Relaxed structures: amorphous Ca70La30

A learned potential made each cell by melting and quenching, and DFT then relaxed it at 0 K.

A cell of the glass, with its volume free (Ca70La30), relaxed in r2SCAN:
100
Lattice="16.0859 0 0 0 16.0859 0 0 0 16.0859" pbc="T T T"
La 6.612 12.535 0.039
La 10.183 14.706 0.439
La 4.409 15.392 0.726
Ca 9.408 9.482 0.783
Ca 5.452 2.858 0.971
Ca 14.327 14.717 1.003
Ca 2.885 11.655 1.135
La 11.472 5.467 1.224
Ca 1.137 1.449 1.292
Ca 13.541 2.297 1.463
Ca 2.009 4.941 1.461
La 16.038 8.296 1.979
Ca 5.441 6.399 2.183
La 12.283 12.01 2.37
La 8.741 3.451 2.631
Ca 6.122 10.079 2.911
La 15.579 11.169 2.933
Ca 7.427 0.151 3.187
La 2.648 8.602 3.205
Ca 8.725 12.642 3.182
Ca 11.105 0.347 3.405
Ca 12.459 8.368 3.375
Ca 1.32 14.365 3.361
La 4.975 13.566 3.5
Ca 8.857 6.859 3.629
Ca 14.875 5.277 3.661
Ca 3.768 1.341 3.975
La 11.524 4.13 4.417
Ca 15.993 1.734 4.838
Ca 13.941 14.474 4.943
La 3.057 11.109 5.108
Ca 5.961 4.057 5.33
Ca 2.312 5.37 5.314
Ca 5.387 8.104 5.728
Ca 16.055 8.453 5.862
Ca 9.254 9.781 5.868
Ca 12.769 10.967 6.015
La 9.173 2.433 6.088
Ca 10.041 13.901 6.355
Ca 12.25 7.029 6.73
Ca 6.307 12.168 6.749
Ca 2.992 14.742 6.715
La 12.67 1.643 6.777
Ca 6.467 16.001 6.781
Ca 0.202 12.243 6.953
Ca 14.918 4.408 7.335
Ca 8.443 6.159 7.257
Ca 2.974 2.415 7.769
Ca 15.875 15.975 8.299
La 11.085 3.977 8.564
Ca 4.733 6.031 8.582
Ca 3.08 9.833 8.572
Ca 13.126 13.591 8.737
Ca 9.825 0.286 8.981
Ca 6.974 9.311 9.033
Ca 14.129 9.284 9.105
La 7.298 3.133 9.229
Ca 1.071 6.558 9.325
La 10.192 11.082 9.349
La 3.981 13.319 9.836
La 10.55 7.681 9.934
La 7.518 13.624 10.093
La 5.376 0.556 10.177
Ca 0.182 2.83 10.512
Ca 0.475 11.841 10.685
Ca 12.899 1.367 10.836
Ca 13.681 5.642 10.799
Ca 3.718 3.787 11.198
La 2.077 15.801 11.341
Ca 11.166 13.878 11.633
Ca 6.994 6.606 11.73
Ca 9.815 4.224 12
Ca 3.341 8.04 11.953
Ca 5.894 10.881 11.987
Ca 12.741 10.638 12.154
Ca 9.038 0.636 12.4
Ca 14.707 14.472 12.385
Ca 15.582 8.451 12.739
Ca 9.17 9.728 12.913
Ca 5.08 14.694 13.215
Ca 6.477 2.821 13.331
Ca 0.92 5.068 13.276
Ca 2.79 11.555 13.477
La 8.408 13.218 13.52
Ca 11.549 7.057 13.634
Ca 12.822 3.561 13.811
La 15.705 1.545 13.995
La 2.945 1.783 14.267
La 12.057 16.066 14.543
Ca 4.332 5.558 14.607
Ca 1.414 14.586 14.974
Ca 15.371 11.592 15.122
Ca 5.653 9.003 15.235
La 11.425 12.189 15.224
Ca 8.188 5.799 15.512
La 7.416 0.023 15.73
La 1.785 8.359 15.658
La 9.976 2.446 15.908
Ca 14.824 5.617 15.911
Ca 13.204 9.057 16.013

A cell of the glass, with its volume free (Ca70La30), relaxed in r2SCAN:
100
Lattice="16.0943 0 0 0 16.0943 0 0 0 16.0943" pbc="T T T"
Ca 14.421 12.547 0.272
La 15.803 15.878 0.514
Ca 5.122 12.153 0.56
Ca 8.488 4.506 0.712
Ca 13.389 6.204 0.904
La 8.797 14.176 0.882
La 1.766 5.645 0.976
Ca 2.519 1.808 1.347
Ca 12.131 15.643 1.492
Ca 9.938 7.824 1.634
Ca 6.303 8.534 1.846
La 2.684 9.32 1.782
La 8.885 1.266 2.24
La 11.179 12.006 2.435
La 1.854 14.029 2.453
Ca 14.588 2.892 2.592
Ca 5.658 15.163 2.67
Ca 5.459 3.159 2.957
La 0.217 10.753 2.976
La 13.155 9.587 3.186
La 16.09 6.828 3.278
Ca 7.769 11.419 3.513
Ca 11.134 4.352 3.601
La 3.836 11.38 3.863
Ca 14.218 13.612 3.886
Ca 3.726 6.68 4.009
La 9.011 14.675 4.243
Ca 1.718 3.664 4.349
Ca 7.589 5.816 4.358
Ca 0.03 0.354 4.875
Ca 11.869 0.605 5.053
Ca 9.876 8.713 5.177
Ca 3.686 0.445 5.263
La 8.136 1.865 5.594
Ca 13.412 6.944 5.822
Ca 5.747 9.133 5.843
La 11.195 12.08 5.766
La 1.588 13.024 5.939
Ca 1.565 9.151 6.101
Ca 5.83 13.528 6.223
La 14.177 10.789 6.311
Ca 14.164 3.217 6.46
Ca 4.86 4.399 6.797
Ca 10.181 5.189 7.067
Ca 0.743 5.763 7.154
Ca 14.067 14.707 7.604
Ca 1.689 2.248 7.958
Ca 8.315 11.072 8.109
Ca 9.401 14.832 8.067
Ca 5.654 0.785 8.31
Ca 7.276 7.302 8.477
Ca 11.344 8.705 8.495
Ca 3.871 11.05 8.493
Ca 11.095 1.935 8.618
Ca 2.317 15.009 9.199
Ca 3.485 7.276 9.264
Ca 7.671 3.585 9.379
Ca 15.108 8.396 9.36
Ca 0.224 11.909 9.396
Ca 13.026 5.167 9.545
Ca 12.352 12.049 9.611
Ca 14.788 1.378 10.015
Ca 6.108 13.676 9.961
Ca 3.995 3.682 10.503
Ca 0.504 4.837 10.783
Ca 9.64 6.181 10.984
Ca 11.942 15.533 11.289
La 8.197 0.487 11.391
Ca 6.478 9.97 11.462
Ca 9.235 12.85 11.611
Ca 1.696 9.309 11.857
Ca 4.536 0.486 12.023
Ca 3.355 12.625 12.132
La 10.598 2.846 12.192
Ca 10.657 9.442 12.208
La 5.739 6.258 12.265
Ca 15.832 14.301 12.516
La 13.661 3.34 12.733
Ca 14.376 10.858 12.66
Ca 14.163 7.011 12.894
La 0.98 1.769 13.001
La 7.374 3.591 13.235
La 2.114 6.207 13.618
Ca 6.588 13.917 13.824
La 3.509 3.537 14.214
La 10.788 5.986 14.308
La 7.936 7.458 14.264
La 9.477 0.369 14.426
La 13.7 0.518 14.351
Ca 11.585 13.243 14.358
Ca 4.43 9.098 14.55
Ca 2.949 15.2 15.03
Ca 8.575 10.868 15.348
Ca 1.591 11.767 15.26
La 15.833 3.797 15.381
Ca 12.179 9.566 15.528
Ca 6.1 1.167 15.709
Ca 15.886 8.602 15.74
La 5.191 5.5 16.03
Ca 11.773 2.953 16.071

A cell of the glass, with its volume free (Ca70La30), relaxed in r2SCAN:
100
Lattice="16.1121 0 0 0 16.1121 0 0 0 16.1121" pbc="T T T"
Ca 0.222 8.797 0.031
Ca 9.579 4.712 0.095
Ca 3.873 10.339 0.647
Ca 1.97 15.066 0.751
Ca 7.838 1.154 1.088
Ca 7.53 11.116 1.125
Ca 14.689 12.024 1.101
La 12.734 8.626 1.192
Ca 15.805 5.327 1.428
La 12.158 14.801 1.388
La 14.089 1.769 1.612
La 9.788 8.049 1.791
Ca 5.357 13.969 2.173
Ca 6.076 7.422 2.37
La 4.257 1.558 2.464
Ca 3.299 4.912 2.598
La 10.731 1.667 3.149
Ca 12.238 5.328 3.052
La 2.199 8.369 3.149
Ca 11.594 11.612 3.146
La 9.229 14.335 3.321
La 15.404 15.171 3.366
La 1.004 1.809 3.451
Ca 7.232 3.985 3.477
Ca 1.766 12.049 3.515
La 15.184 8.389 3.662
La 8.576 10.091 4.348
La 4.958 10.22 4.333
Ca 6.949 0.591 4.821
La 12.321 15.028 4.933
La 13.955 2.537 5.008
Ca 3.163 15.136 5.127
Ca 11.911 8.746 5.159
Ca 0.778 5.486 5.332
Ca 14.549 11.902 5.269
La 6.799 12.849 5.427
La 3.876 2.67 5.589
Ca 8.75 6.637 5.582
Ca 4.656 6.645 5.804
Ca 10.297 3.437 6.269
La 15.687 15.536 6.459
Ca 1.364 9.282 6.551
La 9.736 12.216 6.891
La 9.834 15.832 6.858
Ca 13.373 5.886 7.054
La 6.965 9.565 7.172
Ca 3.914 12.227 7.337
La 6.74 3.265 7.545
Ca 0.422 2.728 7.634
La 12.676 1.268 8.017
Ca 6.447 15.403 8.217
Ca 10.277 8.804 8.336
Ca 0.507 12.676 8.44
Ca 14.035 9.779 8.467
Ca 3.451 4.657 8.641
Ca 12.835 13.667 8.579
Ca 2.978 0.153 8.903
La 6.784 6.199 8.932
Ca 0.367 6.49 9.242
Ca 3.98 8.854 9.243
Ca 10.279 5.414 9.352
Ca 6.869 11.859 9.848
Ca 9.257 1.999 9.863
La 13.915 3.674 10.027
Ca 15.554 0.143 10.316
Ca 9.636 14.366 10.52
Ca 3.198 12.762 10.98
Ca 13.053 7.268 11.126
La 7.87 8.55 11.135
Ca 11.192 10.906 11.149
Ca 5.303 2.425 11.186
Ca 0.785 9.655 11.294
Ca 1.482 3.172 11.482
Ca 14.862 12.941 11.711
Ca 12.289 0.606 11.797
Ca 6.185 14.947 11.855
Ca 4.121 6.132 12.015
Ca 7.76 5.06 12.408
Ca 11.282 4.207 12.716
Ca 4.453 9.798 12.916
Ca 2.166 15.733 12.896
Ca 0.078 6.293 13.142
Ca 8.428 1.442 13.401
La 8.251 11.155 13.434
Ca 13.85 9.937 13.736
Ca 11.744 13.682 13.687
La 10.311 8.034 13.798
Ca 14.613 2.951 13.914
Ca 1.292 12.088 14.363
Ca 4.967 13.052 14.591
Ca 14.913 15.395 14.868
Ca 5.03 0.569 14.974
Ca 6.915 7.909 14.967
La 12.964 6.471 15.205
Ca 11.389 1.424 15.409
Ca 8.588 14.278 15.364
Ca 1.912 2.793 15.572
Ca 3.14 6.787 15.566
Ca 5.8 4.131 15.671
La 10.936 10.996 15.8

A cell of the glass, with its volume free (Ca70La30), relaxed in r2SCAN:
100
Lattice="16.0943 0 0 0 16.0943 0 0 0 16.0943" pbc="T T T"
La 1.815 11.401 0.164
Ca 6.885 8.222 0.359
Ca 3.013 15.279 0.45
La 0.024 2.176 0.796
Ca 5.562 12.108 0.765
Ca 13.742 5.948 0.968
La 15.654 9.012 1.131
Ca 12.165 12.792 1.264
Ca 1.414 5.623 1.361
La 3.081 8.903 1.451
Ca 11.777 3.237 1.764
Ca 9.906 6.624 1.885
La 13.602 0.274 2.018
Ca 8.98 10.564 2.438
Ca 6.074 0.46 2.566
Ca 5.154 5.868 2.679
La 12.509 9.398 2.908
Ca 15.381 12.158 2.997
Ca 10.023 15.616 3.046
Ca 3.112 2.572 3.078
Ca 8.401 3.387 3.311
Ca 3.209 12.794 3.47
Ca 0.733 15.734 3.734
Ca 5.518 9.811 3.819
Ca 15.163 3.305 4.117
Ca 7.133 13.439 4.341
Ca 15.064 7.252 4.388
La 1.64 9.704 4.618
Ca 11.905 5.696 4.883
La 2.276 6.021 4.947
Ca 7.96 7.135 4.885
La 13.431 14.553 4.869
La 10.924 12.369 5.032
Ca 11.706 1.918 5.159
La 10.955 9.244 5.622
Ca 5.467 3.786 5.898
La 7.894 0.77 6.099
Ca 4.234 15.267 6.181
La 14.027 10.251 6.255
Ca 1.963 2.196 6.607
La 4.667 7.653 6.615
Ca 0.829 12.942 6.639
Ca 7.716 10.722 6.693
Ca 9.167 4.393 7.048
Ca 4.159 11.321 7.24
Ca 14.759 0.762 7.311
La 10.889 15.206 7.383
Ca 15.181 4.965 7.57
La 0.909 8.559 7.714
La 7.691 14.331 8.403
Ca 2.842 5.257 8.474
Ca 12.272 7.193 8.482
Ca 13.882 13.405 8.628
Ca 11.931 2.74 8.688
Ca 8.392 7.859 8.74
Ca 10.816 11.366 8.848
La 4.877 1.442 9.024
La 8.425 1.412 9.396
Ca 6.409 4.91 9.408
Ca 1.425 15.332 9.655
Ca 4.587 13.566 10.158
Ca 0.828 2.919 10.307
Ca 4.39 8.422 10.303
Ca 1.534 11.104 10.473
La 11.042 15.086 10.612
Ca 14.144 9.857 10.653
Ca 7.397 11.115 10.704
La 9.878 5.043 10.944
La 0.855 7.133 10.992
Ca 13.987 0.911 11.082
Ca 13.623 4.815 11.251
Ca 10.605 8.563 11.813
Ca 3.771 4.364 11.949
La 4.366 0.489 12.114
Ca 14.833 13.602 12.139
La 10.483 2.151 12.177
La 8.163 15.163 12.308
Ca 7.036 2.998 12.62
La 7.29 6.975 12.636
Ca 11.205 12.166 12.81
Ca 2.243 13.433 13.29
Ca 0.792 0.867 13.501
Ca 4.493 10.196 13.592
Ca 13.849 7.448 13.668
La 5.773 13.713 13.659
Ca 0.529 4.782 13.943
La 1.099 8.752 13.922
Ca 8.139 10.713 14.203
Ca 12.214 15.414 14.408
Ca 13.392 2.795 14.511
Ca 10.518 5.382 14.497
Ca 4.015 6.55 14.742
Ca 14.378 11.12 14.721
La 6.151 0.344 15.135
La 3.686 2.724 15.484
Ca 11.192 9.233 15.581
Ca 9.498 1.507 15.797
Ca 7.107 4.386 15.943
Ca 8.793 13.855 16.015
Ca 15.588 14.405 16.034

A cell of the glass, with its volume free (Ca70La30), relaxed in r2SCAN:
100
Lattice="16.066 0 0 0 16.066 0 0 0 16.066" pbc="T T T"
Ca 1.714 11.477 0.576
Ca 1.326 15.52 0.62
Ca 5.222 0.84 0.689
Ca 8.519 8.656 0.676
La 10.995 5.782 0.818
Ca 0.336 3.467 0.878
Ca 8.831 2.599 1.117
Ca 13.886 12.987 1.698
La 4.078 4.213 1.902
Ca 11.898 9.304 1.868
La 10.151 12.425 2.056
Ca 14.311 6.37 2.263
Ca 6.575 11.47 2.541
Ca 11.173 15.98 2.521
Ca 1.844 7.078 2.887
Ca 14.57 0.795 2.967
Ca 7.634 15.102 2.953
Ca 5.47 7.682 3.111
Ca 15.5 9.845 3.332
Ca 11.962 3.623 3.458
Ca 2.333 1.523 3.596
Ca 8.491 5.417 3.682
Ca 4.095 14.416 3.737
La 6.026 2.479 3.947
Ca 3.11 10.782 3.89
Ca 0.368 13.7 4.177
Ca 9.029 9.26 4.292
Ca 15.813 3.97 4.789
Ca 12.203 7.21 5.144
Ca 12.721 11.186 5.141
Ca 9.389 1.562 5.505
Ca 3.51 4.815 5.612
La 9.742 13.147 5.598
La 12.322 14.894 5.825
Ca 15.967 7.333 6.08
Ca 6.18 11.206 6.274
Ca 16.057 0.533 6.575
Ca 12.826 2.465 6.631
Ca 6.826 7.008 6.637
Ca 3.45 8.482 6.608
Ca 6.618 15.191 6.64
La 0.58 11.062 6.768
Ca 3.608 1.118 7.134
La 9.952 5.232 7.222
La 2.64 13.248 7.218
Ca 6.684 3.275 7.554
Ca 9.889 9.343 7.718
La 14.649 13.482 7.683
Ca 13.652 9.408 8.357
Ca 1.057 3.826 8.495
Ca 13.711 5.465 8.561
La 10.9 15.901 8.586
Ca 11.571 12.388 8.974
La 4.319 5.906 9.275
Ca 7.837 12.678 9.308
La 3.957 10.818 9.389
Ca 1.086 7.937 9.502
Ca 14.118 1.616 9.833
La 10.401 3.27 9.802
La 6.879 8.839 9.755
Ca 4.659 14.482 9.969
Ca 7.658 0.807 10.123
La 0.284 11.637 10.234
Ca 1.145 15.42 10.205
La 7.709 5.181 10.481
Ca 10.783 7.06 10.488
Ca 4.005 2.319 10.807
Ca 13.566 14.476 11.43
La 14.187 7.863 11.585
La 9.908 10.422 11.789
La 4.009 8.304 11.947
La 9.954 14.078 12.012
Ca 1.165 5.145 12.104
La 13.374 10.771 12.062
Ca 13.136 4.278 12.214
La 6.054 11.088 12.344
La 10.853 1.119 12.517
La 3.093 12.276 12.628
La 4.823 5.298 12.809
Ca 6.53 14.663 12.996
Ca 7.661 7.842 13.233
Ca 0.967 9.385 13.219
Ca 15.765 1.661 13.477
Ca 6.95 2.271 13.534
Ca 3.101 15.824 13.476
Ca 9.741 4.742 13.583
Ca 15.819 13.22 13.981
Ca 11.44 8.216 14.23
La 3.361 3.178 14.797
Ca 14.711 6.192 14.836
La 11.547 12.216 14.797
La 8.37 11.753 14.89
Ca 13.071 15.616 15.248
Ca 2.492 6.681 15.432
Ca 9.204 15.324 15.496
Ca 4.876 9.453 15.603
Ca 14.545 9.788 15.644
La 12.455 3.131 15.853
Ca 4.883 13.306 15.944
Ca 6.68 5.403 15.977

A cell of the glass, with its volume free (Ca70La30), relaxed in r2SCAN:
100
Lattice="16.086 0 0 0 16.086 0 0 0 16.086" pbc="T T T"
La 4.994 0.569 0.145
Ca 10.23 3.774 0.079
Ca 7.402 13.624 0.461
Ca 15.061 14.45 0.627
Ca 12.329 0.929 1.023
Ca 12.655 11.519 0.982
Ca 0.307 6.387 1.225
Ca 5.435 7.057 1.278
La 9.035 10.419 1.283
Ca 3.013 13.445 1.292
Ca 11.762 7.908 1.598
La 13.162 4.752 1.738
Ca 6.471 3.366 1.867
La 15.724 2.142 2.049
Ca 16.077 11.096 2.224
La 2.899 1.193 2.341
La 5.631 10.867 2.677
La 2.872 4.286 2.797
Ca 8.817 0.767 2.9
La 9.016 5.791 2.968
Ca 2.617 8.43 3.416
Ca 5.653 14.874 3.503
Ca 12.664 14.242 3.606
La 8.2 8.76 3.807
Ca 0.562 14.899 3.949
La 11.507 3.363 3.985
Ca 9.072 13.039 4.138
Ca 14.794 8.196 4.377
Ca 11.81 10.492 4.359
Ca 5.597 5.901 4.733
Ca 14.956 4.515 4.804
Ca 2.645 11.883 4.937
La 5.426 2.125 5.241
La 11.057 6.805 5.519
Ca 1.777 2.096 5.58
Ca 14.018 0.943 5.67
Ca 15.065 11.98 5.825
La 8.364 3.476 5.991
Ca 10.375 0.195 6.172
Ca 1.789 6.121 6.159
Ca 4.72 9.02 6.443
Ca 6.196 12.435 6.358
La 3.727 15.044 6.444
Ca 9.276 10.321 7.013
La 6.857 0.121 7.21
Ca 12.141 13.382 7.547
Ca 11.795 3.606 7.728
Ca 14.085 6.417 7.831
Ca 7.637 6.896 7.813
Ca 0.6 9.219 7.809
Ca 0.419 14.961 7.795
La 12.644 9.664 7.922
Ca 4.396 4.689 7.995
Ca 15.897 3.083 8.315
Ca 2.885 11.821 8.86
Ca 3.241 1.292 9.075
La 8.863 13.609 9.115
Ca 6.693 10.474 9.437
Ca 10.037 1.124 9.646
Ca 13.649 0.379 9.743
Ca 6.822 2.832 9.815
Ca 10.698 6.94 9.846
Ca 0.863 6.141 9.968
La 3.992 7.998 9.971
Ca 14.877 12.163 9.975
Ca 5.275 14.212 10.057
La 10.836 10.813 10.525
Ca 13.447 4.117 11.192
La 6.349 6.377 11.196
Ca 13.915 8.446 11.344
La 11.257 14.126 11.37
Ca 1.625 14.567 11.389
Ca 3.436 4.351 11.66
Ca 0.579 2.192 11.886
La 1.429 9.568 11.916
La 8.069 8.676 12.125
Ca 7.91 15.804 12.149
Ca 9.549 4.224 12.249
La 4.695 10.495 12.371
Ca 4.462 1.088 12.652
La 8.178 12.131 12.862
La 11.646 1.136 13.204
Ca 13.628 12.012 13.336
La 14.425 15.627 13.343
Ca 0.291 6.042 13.507
Ca 4.066 7.183 13.837
Ca 4.677 13.681 13.952
Ca 12.34 6.273 14.201
Ca 10.857 9.853 14.191
Ca 6.375 3.973 14.282
Ca 0.98 12.491 14.274
Ca 14.521 3.032 14.824
La 1.628 0.424 15.083
Ca 14.88 9.067 15.195
Ca 10.918 14.037 15.17
Ca 8.442 0.915 15.259
La 6.332 10.272 15.343
Ca 8.566 6.985 15.428
La 2.676 3.625 15.595
Ca 2.669 9.696 15.969
